Relaxed point defects in HgCd3S8Li8 (Cmm2)

Each is one defect in a periodic cell, named by the atoms that it adds and removes. Nearby atoms may have rearranged, and its site needn't be the most stable one. Unless it was free, the lattice is the bulk crystal's, which may come from another functional.

One Li vacancy (Cd24Hg8Li63S64, charge -1), relaxed in r2SCAN+rVV10:
159
Lattice="16.1976 0 0 0 -16.2394 0 8.0988 -8.1197 -11.7047" pbc="T T T"
S 10.107 -20.296 -10.22
S 14.207 -20.295 -10.212
S 18.197 -20.295 -10.218
S 22.295 -20.295 -10.213
S 10.155 -16.249 -10.207
S 14.154 -16.248 -10.2
S 18.249 -16.249 -10.193
S 22.245 -16.249 -10.213
S 10.115 -12.176 -10.223
S 14.247 -12.176 -10.235
S 18.156 -12.175 -10.242
S 22.287 -12.176 -10.217
S 10.156 -8.103 -10.207
S 14.155 -8.104 -10.2
S 18.249 -8.103 -10.194
S 22.246 -8.103 -10.213
Cd 6.095 -18.275 -8.69
Cd 10.112 -18.281 -8.691
Cd 14.184 -18.268 -8.71
Cd 18.223 -18.276 -8.708
Cd 6.075 -14.212 -8.719
Cd 10.13 -14.207 -8.719
Cd 14.185 -14.201 -8.728
Cd 18.22 -14.195 -8.728
Cd 14.185 -10.153 -8.728
Cd 18.221 -10.158 -8.728
Cd 6.075 -10.141 -8.719
Cd 10.132 -10.147 -8.719
Cd 6.096 -6.079 -8.691
Cd 10.111 -6.073 -8.691
Cd 14.185 -6.085 -8.71
Cd 18.222 -6.077 -8.709
S 8.102 -18.308 -7.098
S 12.163 -18.259 -7.14
S 16.201 -18.263 -7.122
S 20.24 -18.261 -7.137
S 8.101 -14.21 -7.139
S 12.157 -14.195 -7.138
S 16.201 -14.205 -7.125
S 20.244 -14.195 -7.138
S 12.157 -10.151 -7.138
S 20.244 -10.151 -7.137
S 8.102 -10.135 -7.14
S 16.201 -10.141 -7.126
S 12.163 -6.086 -7.141
S 16.202 -6.083 -7.122
S 20.24 -6.085 -7.138
S 8.102 -6.037 -7.098
Li 12.156 -20.294 -5.884
Li 16.198 -20.294 -5.883
Li 20.242 -20.294 -5.88
Li 8.098 -16.256 -5.884
Li 12.14 -16.233 -5.896
Li 16.198 -16.236 -5.876
Li 20.255 -16.233 -5.894
Li 8.098 -12.174 -5.895
Li 12.144 -12.174 -5.877
Li 16.198 -12.174 -5.888
Li 20.252 -12.175 -5.877
Li 8.099 -8.092 -5.885
Li 12.14 -8.115 -5.896
Li 16.198 -8.113 -5.876
Li 20.256 -8.115 -5.895
Li 6.057 -18.296 -5.671
Li 10.151 -18.293 -5.674
Li 14.175 -18.269 -5.683
Li 18.23 -18.27 -5.681
Li 6.081 -14.214 -5.685
Li 10.125 -14.214 -5.686
Li 14.176 -14.21 -5.687
Li 18.229 -14.21 -5.686
Li 6.081 -10.143 -5.685
Li 10.126 -10.142 -5.686
Li 14.176 -10.147 -5.687
Li 18.229 -10.147 -5.686
Li 6.058 -6.061 -5.671
Li 10.153 -6.063 -5.674
Li 14.176 -6.087 -5.683
Li 18.23 -6.088 -5.682
Li 8.099 -4.055 -5.612
S 6.075 -16.24 -4.389
S 10.114 -16.24 -4.389
S 14.169 -16.239 -4.372
S 18.219 -16.239 -4.37
S 6.066 -12.178 -4.382
S 10.124 -12.178 -4.384
S 14.165 -12.178 -4.371
S 18.224 -12.178 -4.372
S 6.076 -8.115 -4.388
S 10.114 -8.115 -4.389
S 14.169 -8.117 -4.372
S 18.219 -8.118 -4.37
S 5.973 -4.059 -4.402
S 10.223 -4.058 -4.409
S 14.188 -4.058 -4.375
S 18.201 -4.059 -4.374
Li 4.072 -16.27 -3.08
Li 12.117 -16.269 -3.082
Li 8.096 -12.185 -3.069
Li 16.194 -12.185 -3.075
Li 4.072 -8.103 -3.08
Li 12.117 -8.101 -3.082
Li 4.029 -4.064 -3.053
Li 12.162 -4.063 -3.055
Li 16.195 -4.066 -3.074
Li 8.094 -16.253 -3.031
Li 16.192 -16.245 -3.03
Li 4.053 -12.183 -3.03
Li 12.135 -12.182 -3.031
Li 8.095 -8.113 -3.031
Li 16.192 -8.12 -3.031
Li 2.019 -14.216 -2.864
Li 6.074 -14.218 -2.87
Li 10.104 -14.218 -2.871
Li 14.158 -14.216 -2.865
Li 2.02 -10.144 -2.865
Li 6.073 -10.141 -2.869
Li 10.104 -10.141 -2.871
Li 14.157 -10.142 -2.866
Li 2.019 -6.087 -2.858
Li 14.156 -6.087 -2.859
Li 6.124 -5.969 -2.885
Li 10.046 -5.959 -2.888
Li 6.121 -2.151 -2.884
Li 10.051 -2.157 -2.888
Li 2.021 -2.033 -2.858
Li 14.156 -2.032 -2.86
S 4.042 -14.23 -1.63
S 8.088 -14.192 -1.628
S 12.133 -14.23 -1.632
S 16.186 -14.2 -1.627
S 8.088 -10.175 -1.63
S 16.186 -10.167 -1.63
S 4.041 -10.138 -1.628
S 12.133 -10.136 -1.63
S 4.053 -6.106 -1.63
S 8.085 -6.141 -1.612
S 12.116 -6.103 -1.633
S 16.185 -6.082 -1.621
S 4.053 -2.023 -1.627
S 8.086 -1.989 -1.618
S 12.118 -2.022 -1.63
S 16.185 -2.045 -1.623
Cd 8.103 -4.065 -0.196
Cd 8.103 -12.186 -0.064
Cd 4.069 -16.252 -0.047
Cd 12.136 -16.251 -0.049
Hg 4.07 -12.193 -0.012
Hg 12.153 -12.191 -0.014
Cd 16.201 -12.185 -0.047
Hg 0.011 -8.132 0.001
Cd 4.069 -8.121 -0.047
Hg 8.113 -8.078 -0.024
Cd 12.135 -8.119 -0.05
Hg 4.095 -4.074 -0.007
Hg 12.127 -4.072 -0.008
Cd 16.201 -4.066 -0.043
Hg 8.114 -0.065 -0.022
Hg 0.012 -0.013 0.001
